Relaxed crystal structures

IrTe2 (C2/m), relaxed in r2SCAN:
{"group": "C2/m", "cell": {"a": 20.057, "b": 4.028, "c": 5.405, "beta": 90.35}, "sites": [["Ir", "2a", 0, 0, 0], ["Ir", "4i", 0.3406, 0, 0.5025], ["Te", "4i", 0.1209, 0, 0.2132], ["Te", "4i", 0.2193, 0, 0.7376], ["Te", "4i", 0.4558, 0, 0.2785]]}

CuInTe2 (I-42d), relaxed in r2SCAN:
{"group": "I-42d", "cell": {"a": 6.233, "c": 12.483}, "sites": [["Cu", "4a", 0, 0, 0], ["In", "4b", 0, 0, 0.5], ["Te", "8d", 0.2163, 0.25, 0.125]]}

Cu5Sn2Te7 (C2), relaxed in r2SCAN:
{"group": "C2", "cell": {"a": 13.59, "b": 6.071, "c": 9.609, "beta": 98.1}, "sites": [["Cu", "2a", 0, 0, 0], ["Cu", "4c", 0.1459, 0.0046, 0.4258], ["Cu", "4c", 0.2145, 0.5006, 0.142], ["Sn", "4c", 0.0738, 0.4898, 0.7233], ["Te", "2b", 0, 0.7847, 0.5], ["Te", "4c", 0.0828, 0.2322, 0.2076], ["Te", "4c", 0.1481, 0.7689, 0.9448], ["Te", "4c", 0.2246, 0.2301, 0.638]]}

Cu2CdSnTe4 (I-4), relaxed in r2SCAN:
{"group": "I-4", "cell": {"a": 6.228, "c": 12.465}, "sites": [["Cu", "2a", 0, 0, 0], ["Cu", "2c", 0, 0.5, 0.25], ["Cd", "2d", 0, 0.5, 0.75], ["Sn", "2b", 0, 0, 0.5], ["Te", "8g", 0.2164, 0.2519, 0.1255]]}

Rh3Te4 (C2/m), relaxed in r2SCAN:
{"group": "C2/m", "cell": {"a": 13.037, "b": 3.973, "c": 6.873, "beta": 119.13}, "sites": [["Rh", "2a", 0, 0, 0], ["Rh", "4i", 0.2648, 0, 0.2817], ["Te", "4i", 0.1217, 0, 0.4532], ["Te", "4i", 0.3661, 0, 0.021]]}

K2Cu5Te5 (Cmcm), relaxed in r2SCAN:
{"group": "Cmcm", "cell": {"a": 4.108, "b": 16.079, "c": 18.807}, "sites": [["K", "8f", 0, 0.0151, 0.1184], ["Cu", "4c", 0, 0.8206, 0.25], ["Cu", "8f", 0, 0.226, 0.5443], ["Cu", "8f", 0, 0.2961, 0.1476], ["Te", "4c", 0, 0.415, 0.25], ["Te", "8f", 0, 0.3062, 0.6663], ["Te", "8f", 0, 0.3695, 0.0229]]}

Ho6CoTe2 (Amm2), relaxed in r2SCAN:
{"group": "Amm2", "cell": {"a": 3.919, "b": 14.516, "c": 8.183}, "sites": [["Ho", "2a", 0, 0, 0], ["Ho", "2b", 0.5, 0, 0.3741], ["Ho", "4d", 0, 0.2009, 0.4063], ["Ho", "4e", 0.5, 0.1189, 0.72], ["Co", "2a", 0, 0, 0.6307], ["Te", "4e", 0.5, 0.1662, 0.1059]]}
